Relaxed structures: P63/mmc Dy(0001) on Pm-3m YMg(111)

9 cells of Dy(0001) on 4 of YMg(111), with [1-210] along [10-1]; the film is strained by −1.0% and −1.0% in the plane and +0.8% along its normal. The learned potential PET-MAD placed the film on the substrate, for up to three pairs of terminations. DFT then relaxed up to 6 Å on each side of the interface, with the rest of the substrate held and the rest of the film rigid, and the same atoms of each slab alone.

The interface (Dy45Mg24Y24), relaxed in r2SCAN+rVV10:
93
Lattice="10.755 0 0 -5.3775 9.3141 0 0 0 38.4" pbc="T T F"
Mg 0.002 3.099 6.504
Mg 5.379 3.099 6.504
Mg -2.687 7.756 6.504
Mg 2.691 7.756 6.504
Y 2.69 1.545 7.546
Y 8.068 1.545 7.546
Y 0.001 6.202 7.546
Y 5.379 6.202 7.546
Mg 2.691 4.65 8.299
Mg 8.068 4.65 8.299
Mg 0.002 9.307 8.299
Mg 5.38 9.307 8.299
Y 0 3.101 9.546
Y 5.377 3.101 9.546
Y -2.689 7.758 9.546
Y 2.688 7.758 9.546
Mg 2.692 1.552 10.723
Mg 8.069 1.552 10.723
Mg 0.003 6.209 10.723
Mg 5.381 6.209 10.723
Y 0 0 11.728
Y 5.377 0 11.728
Y -2.689 4.657 11.728
Y 2.689 4.657 11.728
Mg 0 3.105 12.825
Mg 5.377 3.105 12.825
Mg -2.689 7.762 12.825
Mg 2.689 7.762 12.825
Y 2.704 1.546 14.015
Y 8.064 1.545 14.005
Y 0.007 6.219 14.001
Y 5.382 6.211 14.124
Mg 0.005 0.033 14.881
Mg -2.648 4.637 14.878
Mg 2.665 4.643 14.88
Mg 5.383 -0.001 15.004
Y 0.016 3.101 16.174
Y 5.386 3.195 16.223
Y -2.755 7.718 16.217
Y 2.77 7.719 16.223
Mg 2.805 1.489 17.274
Mg 7.967 1.487 17.265
Mg 0.01 6.345 17.253
Mg 5.383 6.215 17.926
Y 0.021 0.143 17.989
Y -2.54 4.578 17.982
Y 2.573 4.574 17.986
Y 5.38 0.014 18.107
Dy 5.386 2.513 20.065
Dy -2.156 8.11 20.065
Dy 2.158 8.117 20.07
Dy 1.809 2.093 20.341
Dy 8.956 2.091 20.33
Dy 0.008 5.247 20.328
Dy 3.662 5.264 20.83
Dy 7.09 5.264 20.806
Dy 5.375 8.27 20.875
Dy 7.163 1.066 23.047
Dy 0.004 7.307 23.043
Dy 3.594 1.07 23.06
Dy -1.748 4.16 23.237
Dy -0.003 1.139 23.282
Dy 5.388 4.125 23.319
Dy 1.746 4.162 23.253
Dy -3.528 7.303 23.325
Dy 3.533 7.311 23.333
Dy 1.788 2.119 26.025
Dy 5.373 2.119 26.025
Dy 8.958 2.119 26.025
Dy -0.005 5.224 26.025
Dy 3.58 5.224 26.025
Dy 7.165 5.224 26.025
Dy -1.797 8.329 26.025
Dy 1.788 8.329 26.025
Dy 5.373 8.329 26.025
Dy -0.002 1.084 28.908
Dy 3.583 1.084 28.908
Dy 7.168 1.084 28.908
Dy -1.795 4.188 28.908
Dy 1.79 4.188 28.908
Dy 5.375 4.188 28.908
Dy -3.587 7.293 28.908
Dy -0.002 7.293 28.908
Dy 3.583 7.293 28.908
Dy 1.799 2.113 31.673
Dy 5.384 2.113 31.673
Dy 8.969 2.113 31.673
Dy 0.007 5.218 31.673
Dy 3.592 5.218 31.673
Dy 7.177 5.218 31.673
Dy -1.786 8.323 31.673
Dy 1.799 8.323 31.673
Dy 5.384 8.323 31.673

The strained slab of P63/mmc Dy(0001) alone (Dy45), relaxed in r2SCAN+rVV10:
45
Lattice="10.755 0 0 -5.3775 9.3141 0 0 0 25.6" pbc="T T F"
Dy 1.752 2.154 7.256
Dy 5.337 2.154 7.258
Dy 8.922 2.154 7.257
Dy -0.04 5.259 7.258
Dy 3.545 5.259 7.255
Dy 7.129 5.259 7.257
Dy -1.833 8.364 7.256
Dy 1.752 8.364 7.257
Dy 5.337 8.363 7.257
Dy -0.004 1.1 9.989
Dy 3.58 1.1 9.99
Dy 7.166 1.1 9.99
Dy -1.797 4.205 9.99
Dy 1.788 4.205 9.989
Dy 5.373 4.205 9.99
Dy -3.589 7.309 9.989
Dy -0.005 7.309 9.99
Dy 3.581 7.309 9.989
Dy 1.797 2.133 12.807
Dy 5.382 2.133 12.807
Dy 8.967 2.133 12.807
Dy 0.004 5.238 12.807
Dy 3.589 5.238 12.807
Dy 7.174 5.238 12.807
Dy -1.788 8.343 12.807
Dy 1.797 8.343 12.807
Dy 5.382 8.343 12.807
Dy 0.007 1.097 15.689
Dy 3.592 1.097 15.689
Dy 7.177 1.097 15.689
Dy -1.786 4.202 15.689
Dy 1.799 4.202 15.689
Dy 5.384 4.202 15.689
Dy -3.578 7.307 15.689
Dy 0.007 7.307 15.689
Dy 3.592 7.307 15.689
Dy 1.808 2.127 18.454
Dy 5.393 2.127 18.454
Dy 8.978 2.127 18.454
Dy 0.015 5.232 18.454
Dy 3.6 5.232 18.454
Dy 7.185 5.232 18.454
Dy -1.777 8.336 18.454
Dy 1.808 8.336 18.454
Dy 5.393 8.336 18.454

The interface (Dy45Mg24Y24), relaxed in r2SCAN+rVV10:
93
Lattice="10.755 0 0 -5.3775 9.3141 0 0 0 40.32" pbc="T T F"
Y 2.685 4.651 7.438
Y 8.062 4.651 7.438
Y -0.004 9.308 7.438
Y 5.373 9.308 7.438
Mg -0.001 3.101 8.411
Mg 5.377 3.101 8.411
Mg -2.69 7.758 8.411
Mg 2.688 7.758 8.411
Y 2.688 1.547 9.438
Y 8.066 1.547 9.438
Y 0 6.204 9.438
Y 5.377 6.204 9.438
Mg 2.688 4.655 10.6
Mg 8.066 4.655 10.6
Mg 0 9.312 10.6
Mg 5.377 9.312 10.6
Y -0.004 3.103 11.689
Y 5.374 3.103 11.689
Y -2.692 7.76 11.689
Y 2.685 7.76 11.689
Mg 2.689 1.552 12.766
Mg 8.066 1.552 12.766
Mg 0 6.209 12.766
Mg 5.378 6.209 12.766
Y 0 0 13.863
Y 5.377 0 13.863
Y -2.689 4.657 13.863
Y 2.689 4.657 13.863
Mg 0.005 3.133 14.909
Mg -2.662 7.747 14.908
Mg 2.667 7.745 14.909
Mg 5.376 3.106 15.147
Y 2.657 1.521 15.966
Y 8.112 1.528 15.962
Y -0.004 6.213 16.018
Y 5.39 6.254 15.966
Mg 5.384 0.096 17.247
Mg 2.78 4.606 17.242
Mg 7.988 4.608 17.248
Mg -5.367 9.311 17.483
Y 0.009 3.18 18.171
Y -2.611 7.72 18.174
Y 2.632 7.72 18.17
Y 5.388 3.102 18.745
Mg 2.534 1.464 19.139
Mg 8.23 1.461 19.135
Mg 0.011 6.207 19.119
Mg 5.381 6.393 19.139
Dy -2.207 4.92 20.808
Dy 2.229 4.93 20.808
Dy 0.02 8.774 20.808
Dy 0 2.176 21.545
Dy 3.5 8.237 21.542
Dy -3.471 8.22 21.559
Dy 3.646 2.105 21.892
Dy 7.12 2.105 21.878
Dy 5.382 5.114 21.893
Dy 0 6.216 23.591
Dy 0 0.007 24.209
Dy -1.771 3.178 24.271
Dy 1.764 3.18 24.285
Dy -3.517 6.204 24.292
Dy 3.511 6.208 24.285
Dy -1.748 9.269 24.292
Dy 1.747 9.27 24.271
Dy 5.382 3.109 24.529
Dy 0.003 2.075 27.051
Dy 3.588 2.075 27.051
Dy 7.173 2.075 27.051
Dy -1.789 5.179 27.051
Dy 1.796 5.179 27.051
Dy 5.381 5.179 27.051
Dy -3.582 8.284 27.051
Dy 0.003 8.284 27.051
Dy 3.588 8.284 27.051
Dy 0.004 0.002 29.933
Dy 3.589 0.002 29.933
Dy 7.174 0.002 29.933
Dy -1.789 3.107 29.933
Dy 1.796 3.107 29.933
Dy 5.381 3.107 29.933
Dy -3.581 6.211 29.933
Dy 0.004 6.211 29.933
Dy 3.589 6.211 29.933
Dy 0.004 2.062 32.698
Dy 3.589 2.062 32.698
Dy 7.174 2.062 32.698
Dy -1.789 5.166 32.698
Dy 1.796 5.166 32.698
Dy 5.381 5.166 32.698
Dy -3.581 8.271 32.698
Dy 0.004 8.271 32.698
Dy 3.589 8.271 32.698
